Relaxed structures from a DFT study of RuO4 adsorbed on Ru(0001) precovered with 11.8 Si per nm²

They can include metastable forms and reference structures, such as a clean host or a free molecule. Learned potentials proposed many of the starting structures, and made any amorphous part.

A slab (O4Ru65Si12), relaxed in rev-vdW-DF2 with the first 32 atoms held:
81
Lattice="10.8425 0 0 -5.4212 9.3898 0 0 0 22.5" pbc="T T F"
Ru 0 1.565 6
Ru 2.711 1.565 6
Ru 5.421 1.565 6
Ru 8.132 1.565 6
Ru -1.355 3.912 6
Ru 1.355 3.912 6
Ru 4.066 3.912 6
Ru 6.777 3.912 6
Ru -2.711 6.26 6
Ru 0 6.26 6
Ru 2.711 6.26 6
Ru 5.421 6.26 6
Ru -4.066 8.607 6
Ru -1.355 8.607 6
Ru 1.355 8.607 6
Ru 4.066 8.607 6
Ru 1.355 0.783 8.138
Ru 4.066 0.783 8.138
Ru 6.777 0.783 8.138
Ru 9.487 0.783 8.138
Ru 0 3.13 8.138
Ru 2.711 3.13 8.138
Ru 5.421 3.13 8.138
Ru 8.132 3.13 8.138
Ru -1.355 5.477 8.138
Ru 1.355 5.477 8.138
Ru 4.066 5.477 8.138
Ru 6.777 5.477 8.138
Ru -2.711 7.825 8.138
Ru 0 7.825 8.138
Ru 2.711 7.825 8.138
Ru 5.421 7.825 8.138
Ru 8.109 1.544 10.192
Ru 0.024 1.575 10.223
Ru -1.316 3.92 10.244
Ru 6.762 3.906 10.18
Ru -2.698 6.272 10.199
Ru -0.01 6.261 10.232
Ru -1.335 8.598 10.239
Ru 4.078 8.57 10.241
Ru 2.712 1.569 10.254
Ru 5.447 1.551 10.258
Ru 1.355 3.893 10.274
Ru 4.057 3.923 10.274
Ru 2.727 6.263 10.257
Ru 5.402 6.287 10.259
Ru -4.082 8.584 10.263
Ru 1.361 8.619 10.309
Ru 9.486 0.808 12.242
Ru 8.113 3.131 12.227
Ru 4.069 0.783 12.343
Ru 1.334 5.472 12.348
Ru 6.777 5.462 12.267
Ru -2.674 7.822 12.342
Ru 1.365 0.77 12.356
Ru 5.436 3.133 12.353
Ru -0.011 7.809 12.422
Ru 2.72 3.121 12.455
Ru -1.409 5.47 12.452
Ru 4.075 5.47 12.517
Ru 2.722 7.819 12.483
Ru -0.03 3.088 12.567
Ru 6.803 0.825 12.76
Ru 5.498 7.768 12.877
Si 7.966 4.553 14.161
Si 0.003 4.959 14.243
Si 4.049 8.995 14.217
Si 8.454 1.952 14.252
Si 1.548 2.133 14.271
Si -1.327 8.651 14.312
Si -3.739 8.757 14.343
Si 5.194 1.617 14.364
Si 4.096 3.828 14.389
Si 5.722 5.805 14.416
Si 2.496 6.126 14.352
Si 1.245 8.393 14.431
O 9.2 0.804 15.42
O 8.223 3.337 15.379
Ru -0.516 2.815 15.495
O -0.072 4.751 15.846
O 1.359 2.141 15.877

A slab (O4Ru65Si12), relaxed in rev-vdW-DF2 with the first 32 atoms held:
81
Lattice="10.8425 0 0 -5.4212 9.3898 0 0 0 22.5" pbc="T T F"
Ru 0 1.565 6
Ru 2.711 1.565 6
Ru 5.421 1.565 6
Ru 8.132 1.565 6
Ru -1.355 3.912 6
Ru 1.355 3.912 6
Ru 4.066 3.912 6
Ru 6.777 3.912 6
Ru -2.711 6.26 6
Ru 0 6.26 6
Ru 2.711 6.26 6
Ru 5.421 6.26 6
Ru -4.066 8.607 6
Ru -1.355 8.607 6
Ru 1.355 8.607 6
Ru 4.066 8.607 6
Ru 1.355 0.783 8.138
Ru 4.066 0.783 8.138
Ru 6.777 0.783 8.138
Ru 9.487 0.783 8.138
Ru 0 3.13 8.138
Ru 2.711 3.13 8.138
Ru 5.421 3.13 8.138
Ru 8.132 3.13 8.138
Ru -1.355 5.477 8.138
Ru 1.355 5.477 8.138
Ru 4.066 5.477 8.138
Ru 6.777 5.477 8.138
Ru -2.711 7.825 8.138
Ru 0 7.825 8.138
Ru 2.711 7.825 8.138
Ru 5.421 7.825 8.138
Ru 0.016 1.568 10.218
Ru 2.723 1.564 10.239
Ru 8.118 1.588 10.203
Ru -1.356 3.907 10.232
Ru 1.365 3.913 10.204
Ru 6.766 3.902 10.231
Ru 0.003 6.27 10.239
Ru 4.085 8.586 10.208
Ru 5.425 1.556 10.26
Ru 4.075 3.924 10.271
Ru 2.723 6.235 10.269
Ru -2.707 6.266 10.263
Ru 5.395 6.269 10.26
Ru -4.057 8.585 10.268
Ru -1.363 8.581 10.287
Ru 1.377 8.609 10.268
Ru 1.37 0.806 12.346
Ru 9.485 0.809 12.251
Ru 0.02 3.088 12.328
Ru 1.322 5.447 12.336
Ru 4.055 0.766 12.366
Ru 6.817 0.803 12.392
Ru 2.662 3.099 12.359
Ru 5.419 3.089 12.401
Ru 8.164 3.112 12.435
Ru 6.753 5.437 12.354
Ru -1.355 5.46 12.38
Ru 2.751 7.824 12.388
Ru 0.04 7.877 12.448
Ru 5.397 7.862 12.464
Ru -2.73 7.793 12.583
Ru 3.99 5.418 12.775
Si 8.087 4.764 14.186
Si -0.171 6.314 14.22
Si 5.46 1.475 14.325
Si -1.296 2.245 14.267
Si 1.332 2.364 14.306
Si 5.592 6.257 14.262
Si 3.934 3.527 14.363
Si 2.336 6.303 14.361
Si -1.333 8.759 14.441
Si 1.725 8.774 14.388
Si -4.046 8.974 14.401
Si 4.238 9.085 14.396
O -0.95 7.318 15.432
Ru -3.041 7.024 15.471
O -2.674 9.145 15.504
O -2.836 5.011 15.77
O 5.8 6.54 15.825

A slab (O4Ru65Si12), relaxed in rev-vdW-DF2 with the first 32 atoms held:
81
Lattice="10.8425 0 0 -5.4212 9.3898 0 0 0 22.5" pbc="T T F"
Ru 0 1.565 6
Ru 2.711 1.565 6
Ru 5.421 1.565 6
Ru 8.132 1.565 6
Ru -1.355 3.912 6
Ru 1.355 3.912 6
Ru 4.066 3.912 6
Ru 6.777 3.912 6
Ru -2.711 6.26 6
Ru 0 6.26 6
Ru 2.711 6.26 6
Ru 5.421 6.26 6
Ru -4.066 8.607 6
Ru -1.355 8.607 6
Ru 1.355 8.607 6
Ru 4.066 8.607 6
Ru 1.355 0.783 8.138
Ru 4.066 0.783 8.138
Ru 6.777 0.783 8.138
Ru 9.487 0.783 8.138
Ru 0 3.13 8.138
Ru 2.711 3.13 8.138
Ru 5.421 3.13 8.138
Ru 8.132 3.13 8.138
Ru -1.355 5.477 8.138
Ru 1.355 5.477 8.138
Ru 4.066 5.477 8.138
Ru 6.777 5.477 8.138
Ru -2.711 7.825 8.138
Ru 0 7.825 8.138
Ru 2.711 7.825 8.138
Ru 5.421 7.825 8.138
Ru 0.019 1.575 10.209
Ru 2.727 1.578 10.2
Ru 8.112 1.572 10.195
Ru -1.346 3.924 10.244
Ru 1.368 3.912 10.216
Ru -2.701 6.259 10.224
Ru -4.066 8.589 10.246
Ru 4.082 8.59 10.206
Ru 5.442 1.58 10.27
Ru 4.097 3.903 10.281
Ru 6.744 3.9 10.267
Ru -0.017 6.267 10.284
Ru 2.721 6.253 10.267
Ru 5.404 6.253 10.276
Ru -1.349 8.589 10.279
Ru 1.357 8.595 10.296
Ru 9.484 0.81 12.24
Ru 1.383 0.815 12.306
Ru 4.036 0.8 12.327
Ru 2.678 3.098 12.345
Ru 8.183 3.081 12.34
Ru 6.814 0.76 12.385
Ru 0.012 3.091 12.358
Ru 1.322 5.437 12.367
Ru -1.44 5.465 12.404
Ru 6.821 5.495 12.422
Ru -2.744 7.76 12.379
Ru 2.745 7.831 12.403
Ru 4 5.443 12.53
Ru 5.42 7.946 12.489
Ru 0.01 7.838 12.588
Ru 5.378 3.068 12.869
Si 5.428 6.356 14.141
Si 7.154 3.879 14.224
Si -0.021 6.111 14.234
Si -1.573 8.75 14.221
Si -1.339 2.324 14.257
Si 1.337 2.323 14.308
Si 5.416 1.195 14.391
Si 3.615 3.78 14.449
Si 2.521 6.166 14.375
Si 1.649 8.62 14.447
Si -4.354 9.14 14.431
Si 4.037 9.225 14.457
Ru -2.832 6.327 14.951
O -2.929 8.56 15.29
O 7.812 4.427 15.59
O -0.878 6.096 15.592
O 6.074 6.542 15.601

A slab (O4Ru65Si12), relaxed in rev-vdW-DF2 with the first 32 atoms held:
81
Lattice="10.8425 0 0 -5.4212 9.3898 0 0 0 22.5" pbc="T T F"
Ru 0 1.565 6
Ru 2.711 1.565 6
Ru 5.421 1.565 6
Ru 8.132 1.565 6
Ru -1.355 3.912 6
Ru 1.355 3.912 6
Ru 4.066 3.912 6
Ru 6.777 3.912 6
Ru -2.711 6.26 6
Ru 0 6.26 6
Ru 2.711 6.26 6
Ru 5.421 6.26 6
Ru -4.066 8.607 6
Ru -1.355 8.607 6
Ru 1.355 8.607 6
Ru 4.066 8.607 6
Ru 1.355 0.783 8.138
Ru 4.066 0.783 8.138
Ru 6.777 0.783 8.138
Ru 9.487 0.783 8.138
Ru 0 3.13 8.138
Ru 2.711 3.13 8.138
Ru 5.421 3.13 8.138
Ru 8.132 3.13 8.138
Ru -1.355 5.477 8.138
Ru 1.355 5.477 8.138
Ru 4.066 5.477 8.138
Ru 6.777 5.477 8.138
Ru -2.711 7.825 8.138
Ru 0 7.825 8.138
Ru 2.711 7.825 8.138
Ru 5.421 7.825 8.138
Ru 5.427 1.554 10.218
Ru 8.13 1.561 10.218
Ru -1.35 3.895 10.214
Ru 1.381 3.92 10.236
Ru 6.788 3.91 10.207
Ru -2.714 6.258 10.195
Ru 0.017 6.274 10.214
Ru -1.341 8.603 10.227
Ru 0.012 1.547 10.255
Ru 2.696 1.587 10.294
Ru 4.059 3.935 10.289
Ru 2.721 6.26 10.277
Ru 5.401 6.271 10.274
Ru -4.096 8.598 10.281
Ru 1.351 8.602 10.27
Ru 4.076 8.597 10.273
Ru 4.051 0.796 12.316
Ru 0.021 3.112 12.33
Ru 5.468 3.125 12.316
Ru 8.156 3.143 12.34
Ru -1.385 5.461 12.27
Ru 6.793 5.471 12.345
Ru -2.699 7.795 12.31
Ru 6.753 0.834 12.361
Ru 9.457 0.868 12.385
Ru 1.282 5.456 12.38
Ru 1.374 0.788 12.453
Ru 2.69 3.127 12.511
Ru -0.067 7.816 12.49
Ru 2.65 7.862 12.541
Ru 4.104 5.489 12.574
Ru 5.428 7.787 12.57
Si 2.478 6.128 14.242
Si 4.04 8.864 14.232
Si 5.339 1.557 14.284
Si -1.228 2.362 14.325
Si 4.387 3.777 14.314
Si -2.325 4.571 14.334
Si -0.206 6.011 14.289
Si -3.809 8.446 14.307
Si -1.43 8.754 14.322
Si 1.241 8.787 14.345
Si 1.293 2.325 14.354
Si 6.477 5.678 14.659
O 5.269 4.682 15.507
Ru 4.578 6.745 15.457
O -4.146 7.235 15.504
O 2.721 6.043 15.834
O 4.194 8.701 15.829

A slab (Ru64Si12), relaxed in rev-vdW-DF2 with the first 32 atoms held:
76
Lattice="10.8425 0 0 -5.4212 9.3898 0 0 0 22.5" pbc="T T F"
Ru 0 1.565 6
Ru 2.711 1.565 6
Ru 5.421 1.565 6
Ru 8.132 1.565 6
Ru -1.355 3.912 6
Ru 1.355 3.912 6
Ru 4.066 3.912 6
Ru 6.777 3.912 6
Ru -2.711 6.26 6
Ru 0 6.26 6
Ru 2.711 6.26 6
Ru 5.421 6.26 6
Ru -4.066 8.607 6
Ru -1.355 8.607 6
Ru 1.355 8.607 6
Ru 4.066 8.607 6
Ru 1.355 0.783 8.138
Ru 4.066 0.783 8.138
Ru 6.777 0.783 8.138
Ru 9.487 0.783 8.138
Ru 0 3.13 8.138
Ru 2.711 3.13 8.138
Ru 5.421 3.13 8.138
Ru 8.132 3.13 8.138
Ru -1.355 5.477 8.138
Ru 1.355 5.477 8.138
Ru 4.066 5.477 8.138
Ru 6.777 5.477 8.138
Ru -2.711 7.825 8.138
Ru 0 7.825 8.138
Ru 2.711 7.825 8.138
Ru 5.421 7.825 8.138
Ru 0.019 1.569 10.225
Ru 2.715 1.567 10.241
Ru 8.116 1.579 10.22
Ru -1.355 3.9 10.235
Ru 1.364 3.918 10.203
Ru 6.77 3.894 10.221
Ru -2.71 6.263 10.218
Ru 0.011 6.268 10.24
Ru 4.086 8.591 10.22
Ru 5.437 1.557 10.264
Ru 4.08 3.935 10.266
Ru 2.737 6.244 10.267
Ru 5.383 6.267 10.26
Ru -4.08 8.595 10.255
Ru -1.335 8.594 10.253
Ru 1.355 8.602 10.297
Ru 4.053 0.775 12.345
Ru 9.483 0.834 12.267
Ru 2.667 3.119 12.343
Ru -1.381 5.465 12.313
Ru 6.794 5.459 12.308
Ru 1.371 0.794 12.392
Ru 0.017 3.107 12.362
Ru 5.423 3.113 12.393
Ru 8.153 3.153 12.441
Ru 1.327 5.449 12.351
Ru -2.713 7.817 12.365
Ru 2.747 7.832 12.407
Ru 6.798 0.807 12.451
Ru 5.42 7.848 12.54
Ru -0.005 7.808 12.575
Ru 4.074 5.454 12.932
Si 5.363 1.475 14.329
Si -1.28 2.267 14.294
Si 1.431 2.319 14.326
Si -2.718 4.827 14.297
Si -0.214 6.01 14.329
Si 4.064 9.042 14.332
Si 3.927 3.49 14.362
Si 5.92 6.242 14.393
Si 2.304 6.31 14.366
Si -3.995 8.678 14.402
Si -1.447 8.678 14.359
Si 1.568 8.683 14.433
